Relaxed crystal structures

Tb2MnSbO7 (Imma), relaxed in r2SCAN+U+rVV10:
{"group": "Imma", "cell": {"a": 7.058, "b": 7.397, "c": 10.241}, "sites": [["Tb", "4a", 0, 0, 0], ["Tb", "4c", 0.25, 0.25, 0.25], ["Mn", "4d", 0.25, 0.25, 0.75], ["Sb", "4b", 0, 0, 0.5], ["O", "4e", 0, 0.25, 0.1223], ["O", "4e", 0, 0.25, 0.4234], ["O", "4e", 0, 0.25, 0.8296], ["O", "16j", 0.2066, 0.0328, 0.6256]]}

MnSb2O6 (P-31m), relaxed in r2SCAN+U+rVV10:
{"group": "P-31m", "cell": {"a": 5.211, "c": 4.616}, "sites": [["Mn", "1a", 0, 0, 0], ["Sb", "2d", "1/3", "2/3", 0.5], ["O", "6k", 0.3572, 0, 0.268]]}

MnAs2O6 (P-31m), relaxed in r2SCAN+U+rVV10:
{"group": "P-31m", "cell": {"a": 4.804, "c": 4.674}, "sites": [["Mn", "1a", 0, 0, 0], ["As", "2d", "1/3", "2/3", 0.5], ["O", "6k", 0.3687, 0, 0.2824]]}

Mn2Ge3O8 (C2/m), relaxed in r2SCAN+U+rVV10:
{"group": "C2/m", "cell": {"a": 10.467, "b": 5.758, "c": 4.87, "beta": 109.61}, "sites": [["Mn", "4i", 0.7193, 0, 0.6549], ["Ge", "2c", 0, 0, 0.5], ["Ge", "4g", 0, 0.263, 0], ["O", "8j", 0.1068, 0.2239, 0.3939], ["O", "4i", 0.1014, 0, 0.9061], ["O", "4i", 0.6073, 0, 0.94]]}

MnGe3O7 (R-3), relaxed in r2SCAN+U+rVV10:
{"group": "R-3", "cell": {"a": 7.5, "c": 14.816}, "sites": [["Mn", "6c", 0, 0, 0.1461], ["Ge", "18f", 0.4189, 0.1404, -0.0071], ["O", "18f", 0.2563, 0.2124, 0.9297], ["O", "18f", 0.5198, 0.6234, 0.9339], ["O", "6c", 0, 0, 0.3999]]}

GeO2 (P-3m1), relaxed in r2SCAN+U+rVV10:
{"group": "P-3m1", "cell": {"a": 2.861, "c": 4.557}, "sites": [["Ge", "1a", 0, 0, 0], ["O", "2d", "1/3", "2/3", 0.2098]]}

Mn2Ge3O8 (R-3m), relaxed in r2SCAN+U+rVV10:
{"group": "R-3m", "cell": {"a": 5.701, "c": 14.793}, "sites": [["Mn", "6c", 0, 0, 0.1471], ["Ge", "9e", 0.5, 0, 0], ["O", "18h", 0.8199, 0.1801, 0.0706], ["O", "6c", 0, 0, 0.4007]]}

NiMnO3 (R-3), relaxed in r2SCAN+U+rVV10:
{"group": "R-3", "cell": {"a": 4.897, "c": 13.563}, "sites": [["Ni", "6c", 0, 0, 0.3559], ["Mn", "6c", 0, 0, 0.1565], ["O", "18f", 0.3148, 0.0188, 0.2447]]}

MnPt3O6 (Cmmm), relaxed in r2SCAN+U+rVV10:
{"group": "Cmmm", "cell": {"a": 7.129, "b": 10.011, "c": 3.177}, "sites": [["Pt", "2a", 0, 0, 0], ["Pt", "4f", 0.25, 0.25, 0.5], ["Mn", "2b", 0.5, 0, 0], ["O", "8p", 0.2109, 0.1278, 0], ["O", "4j", 0, 0.3467, 0.5]]}

MnPt3O7 (R-3), relaxed in r2SCAN+U+rVV10:
{"group": "R-3", "cell": {"a": 8.11, "c": 14.472}, "sites": [["Mn", "6c", 0, 0, 0.1288], ["Pt", "18f", 0.426, 0.1423, -0.0038], ["O", "18f", 0.2498, 0.203, 0.9283], ["O", "18f", 0.5188, 0.6236, 0.9328], ["O", "6c", 0, 0, 0.405]]}

MnPt3O7 (R-3), relaxed in r2SCAN+U+rVV10:
{"group": "R-3", "cell": {"a": 8.192, "c": 14.041}, "sites": [["Mn", "6c", 0, 0, 0.1167], ["Pt", "18f", 0.4266, 0.1417, -0.0007], ["O", "18f", 0.2562, 0.2053, 0.0732], ["O", "18f", 0.5252, 0.6189, 0.069], ["O", "6c", 0, 0, 0.2633]]}

MnGe3O7 (R-3), relaxed in r2SCAN+U+rVV10:
{"group": "R-3", "cell": {"a": 7.543, "c": 15.038}, "sites": [["Mn", "6c", 0, 0, 0.1353], ["Ge", "18f", 0.4193, 0.1373, -0.0045], ["O", "18f", 0.2633, 0.205, 0.07], ["O", "18f", 0.5268, 0.6214, 0.0651], ["O", "6c", 0, 0, 0.2719]]}

Mn6Ge11O28 (P-1), relaxed in r2SCAN+U+rVV10:
{"group": "P-1", "cell": {"a": 5.993, "b": 5.741, "c": 17.133, "alpha": 85.15, "beta": 105.66, "gamma": 61.42}, "sites": [["Mn", "2i", 0.441, 0.2683, 0.0449], ["Mn", "2i", 0.4567, 0.1881, 0.3331], ["Mn", "2i", 0.429, 0.3458, 0.759], ["Ge", "1a", 0, 0, 0], ["Ge", "2i", 0.007, 0.2237, 0.1435], ["Ge", "2i", 0.0069, 0.697, 0.1434], ["Ge", "2i", 0.0124, 0.9216, 0.2864], ["Ge", "2i", 0.0294, 0.1347, 0.4289], ["Ge", "2i", 0.0304, 0.6204, 0.4295], ["O", "2i", 0.2115, 0.1259, 0.97], ["O", "2i", 0.2116, 0.6779, 0.9699], ["O", "2i", 0.2252, 0.0468, 0.2569], ["O", "2i", 0.2248, 0.5987, 0.2569], ["O", "2i", 0.1981, 0.2074, 0.6831], ["O", "2i", 0.1976, 0.7535, 0.6839], ["O", "2i", 0.208, 0.8667, 0.117], ["O", "2i", 0.2202, 0.7883, 0.4044], ["O", "2i", 0.1948, 0.9457, 0.8302], ["O", "2i", 0.221, 0.3578, 0.1267], ["O", "2i", 0.2341, 0.2797, 0.4139], ["O", "2i", 0.2076, 0.4366, 0.8403], ["O", "2i", 0.1869, 0.0165, 0.5475], ["O", "2i", 0.1863, 0.5221, 0.5484]]}

Mn6Ge11O28 (P-1), relaxed in r2SCAN+U:
{"group": "P-1", "cell": {"a": 6.012, "b": 5.753, "c": 17.169, "alpha": 85.16, "beta": 105.35, "gamma": 61.45}, "sites": [["Mn", "2i", 0.4399, 0.2689, 0.0446], ["Mn", "2i", 0.4538, 0.1899, 0.3326], ["Mn", "2i", 0.4316, 0.3446, 0.7591], ["Ge", "1a", 0, 0, 0], ["Ge", "2i", 0.0053, 0.2246, 0.1433], ["Ge", "2i", 0.0051, 0.6981, 0.1432], ["Ge", "2i", 0.0089, 0.9236, 0.286], ["Ge", "2i", 0.0256, 0.1365, 0.4285], ["Ge", "2i", 0.0261, 0.6227, 0.4288], ["O", "2i", 0.2116, 0.1257, 0.9697], ["O", "2i", 0.2116, 0.6782, 0.9697], ["O", "2i", 0.2216, 0.0488, 0.2562], ["O", "2i", 0.2211, 0.6009, 0.2562], ["O", "2i", 0.2019, 0.2052, 0.6831], ["O", "2i", 0.2012, 0.7521, 0.6837], ["O", "2i", 0.2052, 0.8682, 0.1165], ["O", "2i", 0.2145, 0.7914, 0.403], ["O", "2i", 0.1959, 0.9451, 0.8301], ["O", "2i", 0.2177, 0.3596, 0.126], ["O", "2i", 0.2279, 0.2831, 0.4124], ["O", "2i", 0.2081, 0.4364, 0.84], ["O", "2i", 0.1872, 0.0165, 0.5468], ["O", "2i", 0.1858, 0.5227, 0.5473]]}

MnUO4 (Imma), relaxed in r2SCAN+U+rVV10:
{"group": "Imma", "cell": {"a": 6.606, "b": 6.972, "c": 6.66}, "sites": [["U", "4e", 0, 0.25, 0.0302], ["Mn", "4b", 0, 0, 0.5], ["O", "8h", 0, 0.9775, 0.1904], ["O", "8i", 0.2966, 0.25, 0.0307]]}

Mn6Ge11O28 (P-1), relaxed in r2SCAN+U+rVV10:
{"group": "P-1", "cell": {"a": 6.595, "b": 5.719, "c": 17.191, "alpha": 85.32, "beta": 58.33, "gamma": 63.48}, "sites": [["Mn", "2i", 0.4403, 0.2976, 0.9177], ["Mn", "2i", 0.4347, 0.232, 0.2047], ["Mn", "2i", 0.431, 0.37, 0.6325], ["Ge", "1a", 0, 0, 0], ["Ge", "2i", -0.0013, 0.2284, 0.1427], ["Ge", "2i", 0.0009, 0.7028, 0.1422], ["Ge", "2i", -0.0116, 0.9361, 0.2867], ["Ge", "2i", 0.0047, 0.1486, 0.424], ["Ge", "2i", -0.013, 0.6448, 0.4275], ["O", "2i", 0.2143, 0.1378, 0.9076], ["O", "2i", 0.214, 0.6884, 0.9075], ["O", "2i", 0.2128, 0.0678, 0.1932], ["O", "2i", 0.212, 0.6221, 0.1931], ["O", "2i", 0.2066, 0.2173, 0.625], ["O", "2i", 0.2008, 0.7555, 0.6256], ["O", "2i", 0.2014, 0.882, 0.057], ["O", "2i", 0.2051, 0.806, 0.3454], ["O", "2i", 0.2058, 0.9489, 0.7714], ["O", "2i", 0.2146, 0.3737, 0.0633], ["O", "2i", 0.2099, 0.309, 0.3509], ["O", "2i", 0.2156, 0.4421, 0.778], ["O", "2i", 0.2004, 0.0168, 0.4841], ["O", "2i", 0.1991, 0.5332, 0.4849]]}
